Relaxed point defects in Sc2O3 (Ia-3)

Each is one defect in a periodic cell, named by the atoms that it adds and removes. Nearby atoms may have rearranged, and its site needn't be the most stable one. Unless it was free, the lattice is the bulk crystal's, which may come from another functional.

One Sc vacancy (O48Sc31, charge -3), relaxed in r2SCAN:
79
Lattice="0 0 -9.8356 0 9.8356 0 9.8356 0 0" pbc="T T T"
Sc 7.394 7.043 -9.814
Sc 2.404 7.759 -9.811
O 3.517 1.294 -8.886
O 6.298 3.618 -8.916
O 1.389 6.172 -8.913
O 8.276 8.448 -8.738
O 0.952 3.519 -8.547
O 8.54 5.791 -8.454
O 5.852 6.288 -8.539
O 4.047 8.455 -8.54
O 6.17 0.927 -8.45
O 8.738 1.561 -8.448
O 3.638 3.989 -8.435
O 1.391 8.738 -8.278
Sc 9.809 7.435 -7.758
Sc 4.92 2.448 -7.742
Sc 7.757 0.029 -7.436
Sc 2.095 4.92 -7.393
Sc 7.027 4.89 -7.398
Sc 2.795 9.814 -7.393
Sc 9.812 2.446 -7.044
Sc 4.948 7.398 -7.027
O 1.292 0.954 -6.32
O 8.538 3.987 -6.287
O 3.635 5.859 -6.321
O 6.22 8.916 -6.299
O 3.987 1.405 -6.2
O 5.857 3.519 -6.202
O 0.922 6.299 -6.221
O 8.912 8.45 -6.171
O 1.404 3.64 -5.851
O 6.32 6.203 -5.858
O 3.551 8.54 -5.853
O 8.455 1.298 -5.791
Sc 0.002 0.001 -4.918
Sc 4.919 0.002 -4.92
Sc 2.447 2.097 -4.918
Sc 7.397 2.81 -4.891
Sc 0.001 4.92 -4.919
Sc 4.919 4.92 -4.92
Sc 2.441 7.028 -4.95
Sc 7.391 7.744 -4.921
O 6.287 1.3 -3.986
O 3.519 3.637 -3.982
O 8.433 6.201 -3.989
O 1.385 8.54 -4.048
O 0.925 1.392 -3.669
O 8.915 3.54 -3.619
O 1.3 5.853 -3.551
O 3.98 6.32 -3.635
O 5.85 8.435 -3.639
O 3.618 0.924 -3.541
O 6.203 3.982 -3.519
O 8.544 8.887 -3.52
Sc 4.891 2.441 -2.812
Sc 0.024 7.395 -2.797
Sc 7.043 0.026 -2.445
Sc 2.81 4.948 -2.442
Sc 7.744 4.92 -2.447
Sc 2.079 9.812 -2.405
Sc 0.027 2.405 -2.082
Sc 4.919 7.392 -2.095
O 8.447 1.102 -1.562
O 1.297 4.049 -1.384
O 6.199 5.85 -1.405
O 1.101 8.278 -1.392
O 3.666 8.913 -1.391
O 5.789 1.384 -1.297
O 3.986 3.552 -1.3
O 8.886 6.322 -1.293
O 1.56 1.392 -1.102
O 6.321 8.546 -0.954
O 8.448 3.668 -0.927
O 3.539 6.221 -0.924
Sc 4.918 0.001 -0.002
Sc 7.435 2.081 -0.03
Sc 2.443 2.796 -0.026
Sc -0.001 4.92 -0.001
Sc 4.92 4.92 -0.001

One Sc vacancy (O48Sc31, charge -1), loosely relaxed in r2SCAN:
79
Lattice="0 0 -9.8356 0 9.8356 0 9.8356 0 0" pbc="T T T"
Sc 9.83 0.086 -9.822
Sc 4.938 4.922 -9.815
Sc 7.374 7.039 -9.819
Sc 4.878 9.821 -9.771
O 3.668 1.423 -9.118
O 6.297 3.625 -8.904
O 8.472 8.555 -8.903
O 1.387 6.333 -8.849
O 8.831 1.454 -8.581
O 0.92 3.565 -8.57
O 4.022 8.319 -8.639
O 3.607 4.022 -8.454
O 5.888 6.297 -8.535
O 6.219 0.921 -8.432
O 8.564 5.865 -8.421
O 1.029 9.357 -7.947
Sc 4.848 2.39 -7.738
Sc 9.804 7.382 -7.657
Sc 7.734 -0.001 -7.378
Sc 2.096 4.918 -7.379
Sc 7.007 4.918 -7.377
Sc 9.802 2.454 -7.099
Sc 4.846 7.444 -7.015
O 1.028 0.48 -6.804
O 8.563 3.97 -6.33
O 3.607 5.81 -6.302
O 6.219 8.913 -6.325
O 5.887 3.539 -6.219
O 0.92 6.269 -6.185
O 8.831 8.381 -6.174
O 4.021 1.516 -6.114
O 8.47 1.281 -5.853
O 1.387 3.503 -5.908
O 6.297 6.21 -5.85
O 3.667 8.415 -5.637
Sc 4.88 0.014 -4.985
Sc 2.574 2.134 -4.904
Sc 7.372 2.795 -4.935
Sc 0.007 4.887 -4.912
Sc 4.938 4.914 -4.939
Sc 2.494 7.015 -4.905
Sc 7.337 7.705 -4.901
Sc 9.829 9.751 -4.932
O 6.338 1.293 -3.971
O 3.528 3.627 -3.978
O 8.463 6.195 -3.969
O 1.385 8.519 -3.928
O 0.949 1.367 -3.754
O 8.896 3.515 -3.639
O 4.003 6.272 -3.609
O 5.885 8.455 -3.619
O 3.643 0.959 -3.481
O 6.22 3.978 -3.528
O 1.286 5.837 -3.507
O 8.568 8.883 -3.519
Sc 4.955 2.445 -2.789
Sc 0.012 7.371 -2.775
Sc 2.123 0.001 -2.461
Sc 7.025 0 -2.459
Sc 2.831 4.916 -2.461
Sc 7.727 4.918 -2.459
Sc 0.012 2.466 -2.144
Sc 4.956 7.39 -2.131
O 8.568 0.952 -1.4
O 1.285 4 -1.412
O 6.219 5.857 -1.39
O 3.642 8.877 -1.441
O 5.885 1.382 -1.3
O 4.003 3.564 -1.31
O 8.898 6.319 -1.281
O 0.952 8.468 -1.165
O 1.384 1.315 -0.994
O 8.463 3.641 -0.951
O 3.527 6.208 -0.944
O 6.338 8.541 -0.947
Sc 7.337 2.131 -0.018
Sc 2.492 2.819 -0.017
Sc 0.005 4.948 -0.006
Sc 2.578 7.703 -0.014

One Sc vacancy (O48Sc31, charge +1), loosely relaxed in r2SCAN:
79
Lattice="0 0 -9.8356 0 9.8356 0 9.8356 0 0" pbc="T T T"
Sc 4.938 4.899 -9.813
Sc 7.385 7.009 -9.809
Sc 2.549 7.738 -9.814
O 6.341 3.648 -8.868
O 1.404 6.276 -8.868
O 8.486 8.556 -8.9
O 8.838 1.423 -8.584
O 0.9 3.574 -8.59
O 4.049 8.404 -8.645
O 6.119 0.957 -8.454
O 5.866 6.293 -8.541
O 3.609 3.736 -8.444
O 8.566 5.879 -8.418
O 1.255 9.086 -8.324
Sc 9.829 7.354 -7.668
Sc 5.012 2.488 -7.574
O 2.062 0.211 -7.548
Sc 7.735 0.005 -7.376
Sc 2.119 4.889 -7.372
Sc 7.032 4.969 -7.354
Sc 9.771 2.523 -7.094
Sc 4.859 7.452 -7.023
O 1.231 0.817 -6.506
O 8.56 4 -6.307
O 3.632 5.786 -6.348
O 6.239 8.919 -6.338
O 4.028 1.503 -6.162
O 5.928 3.559 -6.181
O 0.945 6.271 -6.206
O 8.896 8.441 -6.202
O 8.495 1.298 -5.869
O 1.376 3.562 -5.904
O 6.297 6.229 -5.847
O 3.683 8.397 -5.648
Sc 4.88 0 -4.996
Sc 2.535 2.11 -4.96
Sc 7.409 2.802 -4.891
Sc 0.022 4.91 -4.906
Sc 4.935 4.932 -4.916
Sc 2.49 7.017 -4.926
Sc 7.359 7.719 -4.918
Sc 9.821 9.78 -4.879
O 6.34 1.297 -3.978
O 3.523 3.624 -3.993
O 8.464 6.208 -3.977
O 1.392 8.528 -3.958
O 0.953 1.377 -3.678
O 8.913 3.524 -3.625
O 4 6.274 -3.613
O 5.897 8.445 -3.618
O 3.635 0.947 -3.529
O 6.217 3.977 -3.518
O 1.298 5.842 -3.505
O 8.569 8.895 -3.519
Sc 4.924 2.442 -2.823
Sc 0.022 7.367 -2.787
Sc 7.028 0.014 -2.511
Sc 2.836 4.925 -2.481
Sc 7.724 4.929 -2.465
Sc 2.146 9.825 -2.484
Sc 0 2.468 -2.153
Sc 4.94 7.352 -2.143
O 8.566 0.972 -1.436
O 1.28 4.006 -1.4
O 6.203 5.835 -1.373
O 3.672 8.899 -1.414
O 5.832 1.364 -1.285
O 3.964 3.51 -1.289
O 8.884 6.33 -1.28
O 0.96 8.467 -1.231
O 8.452 3.644 -0.954
O 1.484 1.295 -0.893
O 3.532 6.195 -0.922
O 6.37 8.525 -0.949
Sc 9.784 0.044 -0.059
Sc 2.358 2.92 -0.092
Sc 7.339 2.146 -0.027
Sc 9.815 4.976 -0.006
Sc 5.05 9.67 -0.021

One Sc vacancy (O48Sc31, charge +3), loosely relaxed in r2SCAN:
79
Lattice="0 0 -9.8356 0 9.8356 0 9.8356 0 0" pbc="T T T"
Sc 7.387 7.019 -9.83
O 6.336 3.651 -8.87
O 1.389 6.289 -8.861
O 8.522 8.552 -8.889
O 8.853 1.415 -8.587
O 0.899 3.587 -8.593
O 5.854 6.309 -8.559
O 4.044 8.409 -8.642
O 6.126 0.953 -8.455
O 3.609 3.75 -8.45
O 8.544 5.869 -8.427
O 1.342 9.061 -8.222
Sc 9.789 7.307 -7.661
Sc 5.019 2.502 -7.609
Sc 7.744 0.005 -7.376
Sc 2.123 4.891 -7.379
Sc 7.017 4.969 -7.368
O 2.129 9.783 -7.299
Sc 9.735 2.566 -7.103
Sc 4.877 7.437 -7.058
O 1.311 0.74 -6.482
O 8.541 4.012 -6.319
O 3.629 5.829 -6.347
O 6.23 8.91 -6.344
O 4.022 1.495 -6.171
O 5.903 3.546 -6.181
O 0.939 6.251 -6.199
O 8.899 8.446 -6.191
O 8.525 1.307 -5.876
O 1.36 3.525 -5.918
O 6.298 6.228 -5.866
O 3.615 8.486 -5.729
Sc 4.922 0.039 -4.984
Sc 2.532 2.132 -4.91
Sc 7.404 2.81 -4.891
Sc 0.015 4.905 -4.894
Sc 4.928 4.946 -4.92
Sc 2.449 7.011 -4.928
Sc 7.359 7.706 -4.927
Sc 9.78 9.785 -4.834
O 6.348 1.302 -3.985
O 3.525 3.638 -3.997
O 8.466 6.205 -3.979
O 1.39 8.54 -3.964
O 0.961 1.383 -3.67
O 8.906 3.521 -3.628
O 3.981 6.307 -3.641
O 5.876 8.457 -3.645
O 3.65 0.952 -3.529
O 6.211 3.984 -3.526
O 1.296 5.852 -3.517
O 8.554 8.882 -3.504
Sc 4.93 2.458 -2.811
Sc 0.02 7.36 -2.777
Sc 7.025 0.021 -2.506
Sc 2.831 4.935 -2.491
Sc 7.717 4.929 -2.468
Sc 2.157 9.834 -2.472
Sc 0.001 2.481 -2.153
Sc 4.94 7.357 -2.157
O 8.574 0.96 -1.43
O 1.277 4.015 -1.414
O 6.2 5.846 -1.383
O 3.679 8.896 -1.422
O 5.842 1.372 -1.286
O 3.961 3.521 -1.298
O 8.882 6.333 -1.284
O 0.972 8.466 -1.216
O 8.45 3.643 -0.958
O 6.373 8.535 -0.961
O 1.49 1.291 -0.869
O 3.534 6.196 -0.939
Sc 9.777 0.06 -0.077
Sc 2.358 2.938 -0.103
Sc 7.345 2.152 -0.029
Sc 4.937 4.898 0.001
Sc 9.811 4.973 -0.02
Sc 2.554 7.708 -0.01
Sc 5.053 9.685 -0.041

One Sc vacancy (O48Sc31, charge -2, atomic moments summing to 0.8 μB), relaxed in r2SCAN:
79
Lattice="0 0 -9.8356 0 9.8356 0 9.8356 0 0" pbc="T T T"
Sc 7.388 7.034 -9.822
Sc 2.421 7.749 -9.813
O 3.517 1.293 -8.891
O 6.298 3.619 -8.912
O 1.394 6.175 -8.912
O 8.286 8.451 -8.739
O 8.738 1.551 -8.45
O 0.947 3.519 -8.547
O 8.542 5.802 -8.453
O 5.854 6.293 -8.542
O 4.039 8.454 -8.542
O 6.173 0.928 -8.446
O 3.637 3.986 -8.435
O 1.389 8.741 -8.287
Sc 4.918 2.453 -7.736
Sc 9.818 7.419 -7.748
Sc 7.747 0.026 -7.418
Sc 2.101 4.919 -7.387
Sc 7.025 4.893 -7.392
Sc 2.802 9.821 -7.388
Sc 9.819 2.452 -7.036
Sc 4.945 7.392 -7.025
O 1.291 0.95 -6.32
O 8.541 3.985 -6.292
O 3.634 5.859 -6.319
O 6.218 8.913 -6.299
O 3.985 1.405 -6.2
O 5.858 3.52 -6.203
O 0.926 6.299 -6.218
O 8.911 8.446 -6.176
O 1.404 3.638 -5.854
O 6.319 6.203 -5.859
O 3.547 8.542 -5.855
O 8.455 1.297 -5.801
Sc 0.002 0.002 -4.919
Sc 4.919 0.002 -4.92
Sc 2.452 2.103 -4.92
Sc 7.391 2.812 -4.894
Sc 0.001 4.919 -4.919
Sc 4.919 4.92 -4.921
Sc 2.447 7.027 -4.946
Sc 7.386 7.737 -4.92
O 6.291 1.297 -3.985
O 3.521 3.637 -3.98
O 8.433 6.201 -3.987
O 1.385 8.542 -4.038
O 0.926 1.396 -3.664
O 8.911 3.54 -3.621
O 3.98 6.318 -3.636
O 5.852 8.436 -3.639
O 3.62 0.928 -3.541
O 6.203 3.98 -3.52
O 1.297 5.855 -3.547
O 8.545 8.892 -3.52
Sc 4.894 2.447 -2.814
Sc 0.017 7.388 -2.806
Sc 7.034 0.019 -2.453
Sc 7.738 4.921 -2.452
Sc 2.811 4.945 -2.448
Sc 2.091 9.818 -2.422
Sc 0.02 2.422 -2.092
Sc 4.92 7.387 -2.103
O 8.447 1.102 -1.554
O 1.295 4.038 -1.385
O 6.199 5.853 -1.405
O 1.1 8.288 -1.389
O 3.663 8.911 -1.395
O 5.8 1.385 -1.296
O 3.984 3.547 -1.298
O 8.892 6.321 -1.292
O 1.55 1.389 -1.1
O 8.443 3.665 -0.927
O 3.54 6.218 -0.928
O 6.321 8.547 -0.949
Sc 4.918 0.001 -0.002
Sc 7.418 2.092 -0.023
Sc 2.45 2.805 -0.018
Sc 0 4.92 -0.001
Sc 4.919 4.92 -0.001

One Sc vacancy (O48Sc31, atomic moments summing to 0.9 μB), loosely relaxed in r2SCAN:
79
Lattice="0 0 -9.8356 0 9.8356 0 9.8356 0 0" pbc="T T T"
Sc 4.941 4.918 -9.817
Sc 7.373 7.041 -9.822
Sc 4.868 9.816 -9.762
O 3.655 1.415 -9.111
O 6.293 3.619 -8.899
O 8.554 8.552 -8.872
O 1.372 6.339 -8.842
O 8.858 1.444 -8.592
O 0.927 3.58 -8.582
O 3.962 8.33 -8.627
O 3.61 4.016 -8.456
O 5.881 6.309 -8.54
O 6.222 0.917 -8.426
O 8.549 5.838 -8.423
O 1.09 9.382 -7.894
Sc 4.839 2.384 -7.73
Sc 9.76 7.279 -7.636
Sc 7.742 0 -7.378
Sc 2.114 4.917 -7.379
Sc 6.976 4.918 -7.377
Sc 9.759 2.557 -7.12
Sc 4.836 7.45 -7.022
O 1.089 0.449 -6.864
O 8.548 3.996 -6.329
O 3.609 5.815 -6.3
O 6.222 8.917 -6.33
O 5.881 3.527 -6.213
O 0.928 6.253 -6.174
O 8.857 8.391 -6.163
O 3.961 1.507 -6.125
O 8.554 1.283 -5.882
O 1.371 3.496 -5.915
O 6.293 6.216 -5.855
O 3.655 8.423 -5.644
Sc 4.871 0.019 -4.993
Sc 2.574 2.166 -4.872
Sc 7.371 2.792 -4.932
Sc 0.011 4.893 -4.887
Sc 4.941 4.919 -4.937
Sc 2.501 7.014 -4.895
Sc 7.327 7.706 -4.906
Sc 9.785 9.74 -4.843
O 6.348 1.29 -3.991
O 3.538 3.643 -3.972
O 8.462 6.2 -3.968
O 1.378 8.524 -3.929
O 0.957 1.364 -3.743
O 8.896 3.511 -3.645
O 4.009 6.275 -3.607
O 5.879 8.457 -3.619
O 3.652 0.967 -3.478
O 6.23 3.976 -3.534
O 1.29 5.838 -3.499
O 8.557 8.879 -3.493
Sc 4.962 2.451 -2.788
Sc 0.016 7.355 -2.768
Sc 2.143 0 -2.461
Sc 6.997 0 -2.459
Sc 2.838 4.917 -2.46
Sc 7.727 4.918 -2.459
Sc 0.016 2.482 -2.151
Sc 4.961 7.385 -2.132
O 8.558 0.957 -1.427
O 1.289 3.999 -1.421
O 6.229 5.86 -1.384
O 3.651 8.869 -1.442
O 5.878 1.38 -1.299
O 4.009 3.561 -1.311
O 8.897 6.324 -1.274
O 0.958 8.47 -1.175
O 1.377 1.309 -0.993
O 8.461 3.636 -0.952
O 3.537 6.194 -0.949
O 6.347 8.545 -0.926
Sc 9.785 0.095 -0.076
Sc 7.328 2.129 -0.013
Sc 2.498 2.82 -0.027
Sc 0.01 4.942 -0.031
Sc 2.576 7.672 -0.045

One Sc vacancy (O48Sc31, charge +2, atomic moments summing to 0.9 μB), loosely relaxed in r2SCAN:
79
Lattice="0 0 -9.8356 0 9.8356 0 9.8356 0 0" pbc="T T T"
Sc 4.942 4.897 -9.825
Sc 7.386 7.015 -9.819
O 6.337 3.649 -8.87
O 1.395 6.286 -8.862
O 8.516 8.554 -8.892
O 8.847 1.42 -8.584
O 0.9 3.58 -8.595
O 5.86 6.299 -8.552
O 4.038 8.415 -8.648
O 6.124 0.956 -8.455
O 3.607 3.741 -8.447
O 8.552 5.866 -8.427
O 1.305 9.078 -8.252
Sc 9.793 7.307 -7.664
Sc 5.015 2.492 -7.584
Sc 7.739 0.003 -7.375
Sc 2.12 4.889 -7.375
Sc 7.017 4.97 -7.362
O 2.104 9.808 -7.335
Sc 9.738 2.563 -7.097
Sc 4.871 7.448 -7.055
O 1.286 0.761 -6.499
O 3.629 5.814 -6.352
O 8.55 4.014 -6.314
O 6.232 8.916 -6.342
O 4.015 1.494 -6.171
O 5.918 3.56 -6.183
O 0.942 6.259 -6.2
O 8.902 8.444 -6.195
O 8.521 1.304 -5.875
O 1.364 3.534 -5.915
O 6.295 6.235 -5.859
O 3.629 8.452 -5.705
Sc 4.903 0.03 -4.997
Sc 2.542 2.128 -4.93
Sc 7.405 2.809 -4.896
Sc 0.018 4.908 -4.897
Sc 4.934 4.944 -4.925
Sc 2.464 7.011 -4.925
Sc 7.356 7.717 -4.924
Sc 9.787 9.781 -4.84
O 6.345 1.302 -3.989
O 3.528 3.637 -3.998
O 8.465 6.209 -3.978
O 1.39 8.537 -3.96
O 0.961 1.379 -3.673
O 8.909 3.521 -3.628
O 3.99 6.298 -3.633
O 5.882 8.455 -3.636
O 3.646 0.953 -3.528
O 6.216 3.984 -3.528
O 1.297 5.848 -3.511
O 8.558 8.89 -3.504
Sc 4.931 2.453 -2.819
Sc 0.022 7.365 -2.78
Sc 7.017 0.019 -2.51
Sc 2.837 4.934 -2.49
Sc 7.721 4.93 -2.468
Sc 2.156 9.83 -2.475
Sc 0.003 2.477 -2.156
Sc 4.945 7.359 -2.154
O 8.57 0.965 -1.434
O 1.277 4.016 -1.416
O 6.205 5.843 -1.379
O 3.68 8.896 -1.421
O 5.838 1.371 -1.289
O 3.966 3.52 -1.299
O 8.884 6.333 -1.282
O 0.968 8.472 -1.215
O 8.453 3.641 -0.958
O 6.376 8.53 -0.955
O 1.489 1.295 -0.871
O 3.537 6.194 -0.935
Sc 9.771 0.058 -0.075
Sc 2.36 2.941 -0.107
Sc 7.336 2.148 -0.025
Sc 9.814 4.975 -0.018
Sc 2.559 7.716 -0.003
Sc 5.054 9.676 -0.028
